Relaxed structures from a DFT study of S substituting for Co at the Σ3 (112)[1-10] symmetric tilt grain boundary in fluorite CoSi2

They can include metastable forms and reference structures, such as a clean host or a free molecule. Learned potentials proposed many of the starting structures, and made any amorphous part.

A periodic cell (Co65SSi132), relaxed in r2SCAN with the first 27 atoms held:
198
Lattice="11.276 0 0 0 9.2068 0 0 0 24.1439" pbc="T T T"
Si 0.94 2.665 0.966
Si 4.698 2.665 0.966
Si 8.457 2.665 0.966
Co 0.94 4.941 1.145
Co 4.698 4.941 1.145
Co 8.457 4.941 1.145
Si 0.94 7.253 1.174
Si 4.698 7.253 1.174
Si 8.457 7.253 1.174
Si 0.94 2.049 22.768
Si 4.698 2.049 22.768
Si 8.457 2.049 22.768
Si 0.94 6.707 22.861
Si 4.698 6.707 22.861
Si 8.457 6.707 22.861
Co 0.94 4.336 22.952
Co 4.698 4.336 22.952
Co 8.457 4.336 22.952
Si 2.819 5.311 23.992
Si 6.578 5.311 23.992
Si 10.336 5.311 23.992
Co 2.819 7.699 24.004
Co 6.578 7.699 24.004
Co 10.336 7.699 24.004
Si 2.819 0.884 24.141
Si 6.578 0.884 24.141
Si 10.336 0.884 24.141
Co 2.818 1.859 1.997
Co 6.577 1.858 1.998
Co 10.337 1.859 1.997
Si 2.819 8.732 2.084
Si 6.577 8.731 2.082
Si 10.334 8.732 2.083
Si 2.819 4.185 2.202
Si 6.577 4.185 2.202
Si 10.336 4.185 2.203
Si 0.938 1.149 3.189
Si 4.696 1.149 3.187
Si 8.457 1.149 3.187
Co 0.938 8.071 3.236
Co 4.699 8.07 3.233
Co 8.453 8.07 3.233
Si 0.938 5.737 3.257
Si 4.697 5.736 3.257
Si 8.454 5.736 3.257
Si 2.816 2.654 4.24
Si 6.576 2.653 4.241
Si 10.336 2.654 4.24
Co 2.818 4.968 4.332
Co 6.576 4.967 4.333
Co 10.333 4.968 4.333
Si 2.82 7.276 4.323
Si 6.575 7.276 4.329
Si 10.331 7.275 4.323
Co 0.938 1.924 5.346
Co 4.694 1.924 5.34
Co 8.458 1.925 5.34
Si 0.938 4.225 5.408
Si 4.697 4.223 5.41
Si 8.454 4.223 5.411
Si 0.937 8.833 5.392
Si 4.701 8.829 5.386
Si 8.448 8.829 5.386
Si 2.817 1.169 6.438
Si 6.575 1.158 6.422
Si 10.333 1.169 6.437
Si 2.817 5.763 6.485
Si 6.574 5.762 6.486
Si 10.329 5.763 6.485
Co 2.826 8.069 6.475
Co 6.574 8.064 6.484
Co 10.323 8.069 6.475
Si 0.935 2.709 7.512
Si 4.689 2.712 7.509
Si 8.456 2.711 7.51
Si 0.936 7.303 7.514
Co 0.935 5.008 7.585
Co 4.696 5.016 7.584
Co 8.451 5.016 7.586
Si 4.699 7.307 7.571
Si 8.448 7.306 7.569
Co 6.573 1.948 8.581
Co 2.814 1.955 8.621
Co 10.331 1.956 8.621
Si 6.571 8.845 8.614
Si 2.834 8.857 8.593
Si 10.31 8.856 8.592
Si 6.573 4.234 8.656
Si 2.822 4.253 8.654
Si 10.325 4.255 8.655
Si 4.703 1.171 9.618
Si 8.442 1.17 9.621
Si 0.935 1.228 9.652
Si 0.935 5.742 9.714
Si 4.717 5.723 9.732
Si 8.425 5.722 9.733
Co 0.937 8.09 9.695
Co 4.709 8.1 9.787
Co 8.43 8.097 9.782
Si 2.812 7.289 10.641
Si 10.329 7.299 10.644
Si 6.572 7.224 10.684
Si 2.835 2.611 10.781
Si 6.57 2.568 10.756
Si 10.302 2.618 10.778
Co 6.569 4.928 10.879
Co 2.862 4.989 10.886
Co 10.282 4.999 10.889
Si 0.936 4.202 11.739
Si 0.889 8.93 11.658
Co 4.727 1.536 11.908
Co 8.407 1.545 11.909
Si 4.681 3.924 11.944
Si 8.464 3.931 11.942
Si 4.66 8.389 12.027
Si 8.501 8.398 12.021
Co 0.92 1.897 12.06
Si 2.968 6.426 12.904
Si 10.176 6.416 12.907
Si 6.572 6.559 13.007
Si 2.94 1.974 13.238
Si 6.566 1.983 13.238
Si 10.191 1.971 13.241
Co 2.694 4.25 13.249
Co 10.464 4.239 13.247
Co 6.574 4.291 13.216
S 0.934 7.539 13.408
Co 4.652 7.345 14.042
Co 8.493 7.344 14.037
Si 4.729 0.484 14.136
Si 8.409 0.483 14.138
Si 0.931 0.757 14.155
Si 4.683 4.999 14.287
Si 8.466 4.997 14.286
Si 0.938 4.873 14.453
Si 6.573 8.05 15.241
Co 2.804 1.091 15.292
Co 6.57 1.141 15.307
Co 10.335 1.09 15.293
Si 6.572 3.475 15.331
Si 2.819 3.429 15.385
Si 10.328 3.429 15.386
Si 3.014 8.104 15.375
Si 10.13 8.103 15.372
Si 4.732 6.522 16.34
Si 8.414 6.522 16.337
Si 4.697 1.92 16.43
Si 8.444 1.92 16.43
Co 4.688 4.231 16.407
Co 8.458 4.232 16.407
Si 0.936 6.432 16.428
Si 0.932 1.884 16.467
Co 0.935 4.145 16.532
Co 2.803 7.274 17.397
Co 6.574 7.301 17.416
Co 10.344 7.274 17.395
Si 2.827 0.398 17.509
Si 6.575 0.399 17.486
Si 10.322 0.397 17.51
Si 2.826 4.966 17.535
Si 6.573 4.985 17.498
Si 10.321 4.966 17.534
Si 0.935 8.057 18.533
Si 4.69 8.065 18.516
Si 8.457 8.066 18.516
Co 0.936 1.137 18.605
Co 4.695 1.164 18.596
Co 8.453 1.165 18.596
Si 4.702 3.466 18.584
Si 8.451 3.466 18.584
Si 0.939 3.433 18.67
Si 2.823 6.524 19.61
Si 6.578 6.533 19.598
Si 10.332 6.524 19.609
Si 2.82 1.926 19.699
Si 6.573 1.935 19.686
Si 10.328 1.927 19.699
Co 2.827 4.217 19.697
Co 6.576 4.229 19.676
Co 10.325 4.218 19.697
Si 0.94 0.403 20.749
Si 4.703 0.412 20.736
Si 8.453 0.412 20.736
Si 4.703 5.019 20.745
Si 8.448 5.019 20.745
Co 0.94 7.303 20.684
Co 4.698 7.312 20.68
Co 8.459 7.312 20.681
Si 0.938 5.014 20.752
Si 2.819 8.086 21.717
Si 6.578 8.089 21.716
Si 10.337 8.086 21.716
Si 6.578 3.562 21.84
Co 2.82 1.159 21.918
Co 6.578 1.164 21.916
Co 10.336 1.159 21.918
Si 2.823 3.561 21.853
Si 10.333 3.562 21.853

A periodic cell (Co65SSi132), relaxed in r2SCAN with the first 27 atoms held:
198
Lattice="11.276 0 0 0 9.2068 0 0 0 24.1439" pbc="T T T"
Si 0.94 2.665 0.966
Si 4.698 2.665 0.966
Si 8.457 2.665 0.966
Co 0.94 4.941 1.145
Co 4.698 4.941 1.145
Co 8.457 4.941 1.145
Si 0.94 7.253 1.174
Si 4.698 7.253 1.174
Si 8.457 7.253 1.174
Si 0.94 2.049 22.768
Si 4.698 2.049 22.768
Si 8.457 2.049 22.768
Si 0.94 6.707 22.861
Si 4.698 6.707 22.861
Si 8.457 6.707 22.861
Co 0.94 4.336 22.952
Co 4.698 4.336 22.952
Co 8.457 4.336 22.952
Si 2.819 5.311 23.992
Si 6.578 5.311 23.992
Si 10.336 5.311 23.992
Co 2.819 7.699 24.004
Co 6.578 7.699 24.004
Co 10.336 7.699 24.004
Si 2.819 0.884 24.141
Si 6.578 0.884 24.141
Si 10.336 0.884 24.141
Co 2.819 1.845 1.995
Co 6.578 1.847 1.996
Co 10.335 1.847 1.996
Si 2.819 8.718 2.091
Si 6.578 8.717 2.09
Si 10.335 8.717 2.09
Si 2.819 4.165 2.2
Si 6.578 4.167 2.203
Si 10.335 4.167 2.203
Si 0.938 1.117 3.178
Si 4.698 1.117 3.177
Si 8.456 1.119 3.185
Co 0.937 8.041 3.239
Co 4.699 8.041 3.24
Co 8.456 8.043 3.24
Si 0.937 5.702 3.265
Si 4.699 5.703 3.264
Si 8.456 5.704 3.265
Si 2.818 2.603 4.246
Si 6.579 2.604 4.248
Si 10.334 2.604 4.247
Co 2.818 4.917 4.335
Co 6.577 4.919 4.341
Co 10.334 4.919 4.341
Si 2.817 7.224 4.323
Si 6.577 7.228 4.331
Si 10.334 7.228 4.331
Co 0.937 1.849 5.337
Co 4.699 1.849 5.337
Co 8.456 1.854 5.35
Si 0.938 4.146 5.404
Si 4.697 4.145 5.404
Si 8.455 4.15 5.412
Si 0.935 8.754 5.409
Si 4.701 8.754 5.409
Si 8.456 8.757 5.41
Si 2.818 1.073 6.426
Si 6.575 1.077 6.436
Si 10.336 1.077 6.436
Si 2.817 5.673 6.498
Si 6.575 5.677 6.506
Si 10.334 5.677 6.506
Co 2.817 7.974 6.482
Co 6.58 7.98 6.496
Co 10.332 7.98 6.496
Si 0.938 2.593 7.522
Si 4.693 2.593 7.522
Si 8.453 2.601 7.536
Co 0.939 4.897 7.585
Co 4.694 4.896 7.585
Co 8.455 4.91 7.593
Si 0.938 7.196 7.56
Si 4.696 7.195 7.56
Si 8.455 7.206 7.583
Co 2.816 1.815 8.601
Co 6.566 1.819 8.618
Co 10.341 1.819 8.618
Si 2.814 8.724 8.619
Si 6.574 8.725 8.636
Si 10.33 8.725 8.637
Si 2.816 4.126 8.653
Si 6.575 4.122 8.655
Si 10.334 4.122 8.655
Si 0.938 1.033 9.687
Si 4.693 1.032 9.686
Si 8.453 1.057 9.661
Si 0.933 5.579 9.744
Si 4.697 5.578 9.743
Si 8.453 5.59 9.752
Co 0.938 7.946 9.758
Co 4.689 7.944 9.757
Co 8.451 7.973 9.802
Si 2.813 7.113 10.646
Si 2.815 2.488 10.705
Si 6.569 7.123 10.673
Si 10.334 7.123 10.674
Si 6.566 2.468 10.764
Si 10.338 2.469 10.765
Co 2.814 4.836 10.882
Co 6.572 4.832 10.857
Co 10.332 4.832 10.858
Co 8.453 1.539 11.933
Si 0.936 3.907 11.944
Si 4.691 3.905 11.945
Si 8.451 3.901 11.934
Co 0.954 1.537 11.993
Co 4.674 1.535 11.992
Si 0.931 8.353 11.957
Si 4.7 8.353 11.957
Si 8.452 8.375 12.024
Si 2.813 6.575 12.992
Si 6.572 6.62 13.04
Si 10.33 6.62 13.041
Si 2.815 2.087 13.15
Si 6.626 2.072 13.229
Si 10.279 2.072 13.23
Co 6.571 4.362 13.235
Co 10.332 4.363 13.234
Co 2.813 4.329 13.284
Si 0.742 0.485 14.004
Si 4.886 0.484 14.003
Si 8.452 0.544 14.147
Co 8.451 7.426 14.066
Co 0.956 7.461 14.057
Co 4.67 7.46 14.056
Si 0.904 5.127 14.273
Si 4.723 5.126 14.273
Si 8.452 5.102 14.281
Si 2.814 7.953 15.241
Co 6.546 1.213 15.311
Co 10.357 1.213 15.313
Si 6.596 3.573 15.327
Si 10.308 3.574 15.326
Si 6.591 8.115 15.27
Si 10.312 8.115 15.27
S 2.815 1.226 15.356
Si 2.814 3.778 15.37
Si 0.91 6.613 16.34
Si 4.721 6.612 16.339
Si 8.453 6.618 16.326
Si 8.451 1.998 16.419
Co 0.941 4.293 16.426
Co 4.687 4.292 16.426
Co 8.452 4.307 16.424
Si 0.765 2.071 16.515
Si 4.862 2.07 16.515
Co 2.815 7.394 17.398
Co 6.575 7.357 17.423
Co 10.332 7.357 17.423
Si 6.6 0.438 17.494
Si 10.309 0.438 17.496
Si 2.814 5.085 17.547
Si 6.581 5.055 17.513
Si 10.323 5.055 17.514
Si 2.817 0.375 17.735
Si 0.902 8.101 18.539
Si 4.728 8.1 18.54
Si 8.453 8.114 18.529
Co 0.951 1.22 18.573
Co 4.681 1.22 18.573
Co 8.453 1.215 18.591
Si 0.935 3.547 18.615
Si 4.702 3.546 18.615
Si 8.456 3.52 18.586
Si 2.819 6.587 19.608
Si 6.585 6.569 19.611
Si 10.328 6.569 19.611
Si 2.815 2.005 19.727
Si 6.577 1.978 19.689
Si 10.329 1.978 19.688
Co 2.818 4.279 19.689
Co 6.579 4.27 19.686
Co 10.332 4.27 19.686
Si 0.935 0.443 20.733
Si 4.704 0.442 20.733
Si 8.457 0.441 20.73
Co 0.937 7.341 20.69
Co 4.701 7.341 20.69
Co 8.457 7.342 20.692
Si 8.454 5.047 20.752
Si 0.933 5.054 20.756
Si 4.701 5.054 20.757
Si 2.819 8.109 21.721
Si 6.58 8.112 21.727
Si 10.334 8.112 21.727
Si 6.58 3.579 21.842
Si 10.335 3.58 21.842
Co 2.819 1.177 21.91
Co 6.577 1.185 21.905
Co 10.338 1.185 21.905
Si 2.82 3.587 21.851

A slab (Co65SSi132), relaxed in r2SCAN with the first 27 atoms held:
198
Lattice="11.276 0 0 0 9.2068 0 0 0 36.63" pbc="T T F"
Si 0.942 2.056 15.955
Si 4.701 2.056 15.955
Si 8.459 2.056 15.955
Co 0.942 4.343 16.138
Co 4.701 4.343 16.138
Co 8.459 4.343 16.138
Si 0.942 6.712 16.061
Si 4.701 6.712 16.061
Si 8.459 6.712 16.061
Si 2.821 5.323 17.182
Si 6.58 5.323 17.182
Si 10.339 5.323 17.182
Co 2.821 7.716 17.198
Co 6.58 7.716 17.198
Co 10.339 7.716 17.198
Si 2.821 0.9 17.333
Si 6.58 0.9 17.333
Si 10.339 0.9 17.333
Si 0.942 2.677 18.299
Si 4.701 2.677 18.299
Si 8.459 2.677 18.299
Co 0.942 4.953 18.475
Co 4.701 4.953 18.475
Co 8.459 4.953 18.475
Si 0.942 7.269 18.515
Si 4.701 7.269 18.515
Si 8.459 7.269 18.515
S 2.828 4.42 6.137
Si 2.828 6.729 6.359
Co 6.625 4.24 6.464
Co 10.311 4.241 6.462
Si 6.599 6.466 6.514
Si 10.33 6.468 6.512
Si 0.907 5.041 7.419
Si 4.75 5.039 7.421
Co 0.955 7.302 7.385
Co 4.701 7.301 7.39
Co 8.465 7.328 7.407
Si 0.951 0.377 7.519
Si 4.699 0.377 7.522
Si 8.462 0.395 7.505
Si 8.467 5.023 7.465
Co 2.825 1.173 8.507
Co 6.589 1.228 8.466
Co 10.339 1.227 8.464
Si 6.589 3.474 8.546
Si 10.329 3.474 8.544
Si 2.828 8.096 8.528
Si 6.575 8.124 8.479
Si 10.357 8.124 8.478
Si 2.825 3.397 8.588
Co 0.983 4.257 9.534
Co 4.666 4.258 9.537
Si 0.942 1.937 9.607
Si 4.71 1.938 9.607
Si 8.465 1.96 9.606
Co 8.462 4.268 9.633
Si 0.95 6.566 9.559
Si 4.699 6.567 9.563
Si 8.461 6.566 9.569
Si 6.584 0.445 10.641
Si 10.34 0.444 10.64
Co 6.578 7.334 10.641
Co 10.348 7.333 10.638
Si 2.824 0.432 10.668
Si 2.825 5.021 10.693
Si 6.552 5.024 10.657
Si 10.374 5.024 10.655
Co 2.824 7.32 10.667
Si 0.948 3.498 11.735
Si 4.695 3.499 11.737
Si 0.943 8.111 11.725
Si 4.706 8.111 11.724
Si 8.463 8.101 11.715
Co 0.939 1.194 11.781
Co 4.708 1.195 11.78
Co 8.463 1.184 11.774
Si 8.458 3.48 11.781
Co 6.575 4.247 12.847
Co 10.345 4.248 12.844
Si 2.82 6.543 12.824
Si 6.579 6.551 12.808
Si 10.338 6.552 12.807
Si 2.824 1.95 12.87
Si 6.584 1.95 12.865
Si 10.34 1.951 12.865
Co 2.821 4.24 12.861
Si 0.942 0.434 13.919
Si 4.7 0.433 13.918
Si 8.459 0.431 13.916
Si 0.945 5.03 13.921
Si 4.699 5.029 13.921
Si 8.46 5.031 13.917
Co 0.94 7.324 13.889
Co 4.702 7.324 13.889
Co 8.459 7.324 13.886
Si 2.822 8.106 14.909
Si 6.582 8.107 14.908
Si 10.338 8.107 14.908
Si 2.821 3.57 15.022
Si 6.579 3.575 15.016
Si 10.339 3.575 15.016
Co 2.821 1.174 15.105
Co 6.581 1.179 15.101
Co 10.338 1.18 15.101
Co 2.821 1.868 19.337
Co 6.58 1.868 19.337
Co 10.339 1.868 19.337
Si 2.821 8.74 19.431
Si 6.58 8.741 19.431
Si 10.338 8.741 19.431
Si 2.821 4.192 19.542
Si 6.58 4.192 19.542
Si 10.338 4.192 19.542
Si 0.942 1.147 20.529
Si 4.7 1.147 20.529
Si 8.459 1.147 20.529
Si 0.942 5.734 20.593
Si 4.701 5.734 20.593
Si 8.459 5.733 20.593
Co 0.941 8.069 20.588
Co 4.7 8.069 20.587
Co 8.459 8.069 20.587
Si 2.822 2.645 21.592
Si 6.581 2.645 21.592
Si 10.339 2.645 21.592
Co 2.821 4.964 21.676
Co 6.579 4.963 21.676
Co 10.338 4.963 21.676
Si 2.821 7.269 21.682
Si 6.579 7.269 21.682
Si 10.338 7.269 21.682
Co 0.942 1.901 22.688
Co 4.701 1.901 22.688
Co 8.459 1.9 22.689
Si 0.941 4.193 22.744
Si 4.699 4.193 22.744
Si 8.458 4.193 22.745
Si 0.942 8.809 22.757
Si 4.701 8.809 22.757
Si 8.46 8.809 22.757
Si 2.82 1.143 23.799
Si 6.579 1.142 23.8
Si 10.337 1.142 23.8
Si 2.823 5.733 23.842
Si 6.582 5.733 23.842
Si 10.341 5.733 23.842
Co 2.821 8.044 23.847
Co 6.58 8.044 23.847
Co 10.338 8.044 23.847
Si 0.944 2.656 24.88
Si 4.702 2.656 24.88
Si 8.461 2.656 24.879
Co 0.944 4.95 24.911
Co 4.703 4.951 24.911
Co 8.462 4.951 24.911
Si 0.941 7.252 24.913
Si 4.7 7.252 24.913
Si 8.459 7.252 24.913
Co 2.823 1.886 25.983
Co 6.581 1.887 25.983
Co 10.34 1.887 25.983
Si 2.823 4.196 26.006
Si 6.582 4.196 26.006
Si 10.34 4.196 26.006
Si 2.821 8.79 26.012
Si 6.58 8.79 26.012
Si 10.339 8.79 26.012
Si 0.943 1.137 27.056
Si 4.701 1.137 27.056
Si 8.46 1.137 27.056
Si 0.945 5.714 27.058
Si 4.705 5.714 27.058
Si 8.463 5.714 27.058
Co 0.94 8.015 27.099
Co 4.699 8.015 27.099
Co 8.457 8.015 27.099
Si 2.825 2.678 28.142
Si 6.584 2.678 28.142
Si 10.342 2.678 28.142
Co 2.825 4.985 28.183
Co 6.584 4.985 28.183
Co 10.342 4.985 28.183
Si 2.819 7.227 28.188
Si 6.578 7.227 28.188
Si 10.336 7.227 28.188
Si 0.945 4.136 29.139
Si 4.704 4.136 29.139
Si 8.463 4.136 29.139
Si 0.949 8.849 29.146
Si 4.708 8.849 29.146
Si 8.466 8.848 29.146
Co 0.947 1.869 29.246
Co 4.705 1.869 29.246
Co 8.464 1.869 29.246
Si 2.827 1.104 30.135
Si 6.585 1.104 30.136
Si 10.344 1.104 30.136

A slab (Co65SSi132), relaxed in r2SCAN with the first 27 atoms held:
198
Lattice="11.276 0 0 0 9.2068 0 0 0 36.63" pbc="T T F"
Si 0.942 2.056 15.955
Si 4.701 2.056 15.955
Si 8.459 2.056 15.955
Co 0.942 4.343 16.138
Co 4.701 4.343 16.138
Co 8.459 4.343 16.138
Si 0.942 6.712 16.061
Si 4.701 6.712 16.061
Si 8.459 6.712 16.061
Si 2.821 5.323 17.182
Si 6.58 5.323 17.182
Si 10.339 5.323 17.182
Co 2.821 7.716 17.198
Co 6.58 7.716 17.198
Co 10.339 7.716 17.198
Si 2.821 0.9 17.333
Si 6.58 0.9 17.333
Si 10.339 0.9 17.333
Si 0.942 2.677 18.299
Si 4.701 2.677 18.299
Si 8.459 2.677 18.299
Co 0.942 4.953 18.475
Co 4.701 4.953 18.475
Co 8.459 4.953 18.475
Si 0.942 7.269 18.515
Si 4.701 7.269 18.515
Si 8.459 7.269 18.515
S 3.62 1.707 6.288
Co 6.543 4.121 6.517
Co 10.372 4.17 6.503
Si 6.605 6.366 6.558
Si 10.336 6.396 6.554
Si 2.836 6.491 6.575
Si 4.774 0.335 7.416
Si 8.458 4.932 7.445
Si 0.956 4.986 7.446
Si 4.7 4.983 7.449
Co 8.469 7.245 7.426
Co 0.96 7.277 7.403
Co 4.724 7.261 7.415
Si 0.901 0.319 7.51
Si 8.478 0.331 7.531
Co 2.803 1.285 8.378
Co 6.597 1.155 8.499
Co 10.358 1.195 8.46
Si 2.789 3.526 8.536
Si 2.851 8.144 8.482
Si 6.611 8.068 8.487
Si 10.339 8.082 8.489
Si 6.6 3.42 8.602
Si 10.323 3.449 8.589
Si 0.958 1.95 9.592
Si 4.709 1.91 9.591
Si 8.475 1.931 9.606
Co 4.668 4.216 9.581
Co 0.946 4.261 9.617
Si 4.702 6.531 9.58
Si 8.463 6.524 9.593
Si 0.944 6.555 9.576
Co 8.458 4.239 9.653
Si 10.348 0.433 10.644
Si 2.82 0.459 10.608
Co 2.828 7.35 10.633
Co 6.57 7.311 10.646
Co 10.343 7.326 10.649
Si 6.589 0.416 10.664
Si 2.819 5.037 10.685
Si 6.555 5.005 10.668
Si 10.344 5.022 10.683
Si 0.947 8.105 11.722
Si 4.7 8.103 11.725
Si 8.459 8.093 11.721
Co 0.951 1.186 11.762
Co 4.702 1.182 11.757
Co 8.468 1.176 11.777
Si 0.945 3.483 11.776
Si 4.695 3.48 11.765
Si 8.459 3.467 11.801
Si 6.577 6.545 12.82
Si 10.336 6.55 12.819
Si 2.82 6.562 12.808
Si 6.58 1.943 12.859
Si 10.347 1.944 12.862
Si 2.825 1.951 12.858
Co 6.571 4.242 12.855
Co 10.342 4.244 12.863
Co 2.823 4.254 12.858
Si 0.945 0.436 13.911
Si 4.699 0.435 13.91
Si 8.46 0.429 13.92
Si 0.945 5.037 13.925
Si 4.699 5.036 13.927
Si 8.457 5.03 13.923
Co 0.941 7.33 13.888
Co 4.701 7.329 13.888
Co 8.456 7.323 13.89
Si 2.821 8.108 14.909
Si 6.58 8.107 14.911
Si 10.338 8.107 14.909
Si 2.821 3.577 15.022
Si 6.578 3.574 15.023
Si 10.339 3.574 15.026
Co 2.822 1.183 15.098
Co 6.579 1.18 15.096
Co 10.34 1.179 15.098
Co 2.822 1.869 19.336
Co 6.58 1.869 19.336
Co 10.339 1.869 19.336
Si 2.821 8.741 19.43
Si 6.581 8.741 19.431
Si 10.339 8.741 19.431
Si 2.821 4.192 19.542
Si 6.58 4.192 19.542
Si 10.338 4.192 19.542
Si 0.942 1.147 20.529
Si 4.7 1.147 20.529
Si 8.459 1.147 20.529
Si 0.942 5.734 20.593
Si 4.701 5.733 20.593
Si 8.46 5.734 20.593
Co 0.942 8.069 20.587
Co 4.701 8.069 20.587
Co 8.46 8.07 20.587
Si 2.822 2.645 21.592
Si 6.581 2.645 21.592
Si 10.339 2.645 21.592
Co 2.821 4.963 21.676
Co 6.58 4.963 21.676
Co 10.338 4.963 21.676
Si 2.821 7.269 21.681
Si 6.58 7.269 21.681
Si 10.338 7.269 21.681
Co 0.942 1.9 22.688
Co 4.701 1.9 22.688
Co 8.46 1.9 22.688
Si 0.941 4.193 22.744
Si 4.699 4.193 22.744
Si 8.458 4.193 22.745
Si 0.943 8.809 22.757
Si 4.701 8.808 22.757
Si 8.46 8.809 22.756
Si 2.82 1.142 23.799
Si 6.579 1.142 23.799
Si 10.338 1.142 23.799
Si 2.823 5.733 23.842
Si 6.582 5.733 23.842
Si 10.341 5.733 23.842
Co 2.821 8.043 23.846
Co 6.58 8.043 23.846
Co 10.338 8.043 23.846
Si 0.944 2.655 24.879
Si 4.702 2.655 24.879
Si 8.461 2.655 24.879
Co 0.944 4.95 24.911
Co 4.703 4.95 24.911
Co 8.462 4.95 24.911
Si 0.941 7.252 24.913
Si 4.7 7.252 24.913
Si 8.459 7.252 24.913
Co 2.823 1.886 25.983
Co 6.581 1.886 25.983
Co 10.34 1.886 25.983
Si 2.823 4.195 26.006
Si 6.582 4.195 26.006
Si 10.34 4.195 26.006
Si 2.821 8.789 26.012
Si 6.58 8.789 26.012
Si 10.339 8.789 26.012
Si 0.943 1.136 27.055
Si 4.701 1.136 27.055
Si 8.46 1.136 27.055
Si 0.946 5.713 27.058
Si 4.704 5.713 27.058
Si 8.463 5.713 27.058
Co 0.94 8.014 27.099
Co 4.699 8.014 27.099
Co 8.457 8.014 27.098
Si 2.825 2.678 28.142
Si 6.584 2.678 28.142
Si 10.342 2.678 28.142
Co 2.825 4.984 28.183
Co 6.584 4.984 28.183
Co 10.342 4.984 28.183
Si 2.819 7.226 28.188
Si 6.578 7.226 28.188
Si 10.336 7.226 28.188
Si 0.946 4.135 29.139
Si 4.704 4.135 29.139
Si 8.463 4.135 29.139
Si 0.949 8.848 29.145
Si 4.708 8.848 29.145
Si 8.467 8.848 29.146
Co 0.947 1.868 29.246
Co 4.706 1.868 29.246
Co 8.464 1.868 29.246
Si 2.827 1.103 30.135
Si 6.586 1.103 30.135
Si 10.344 1.103 30.135
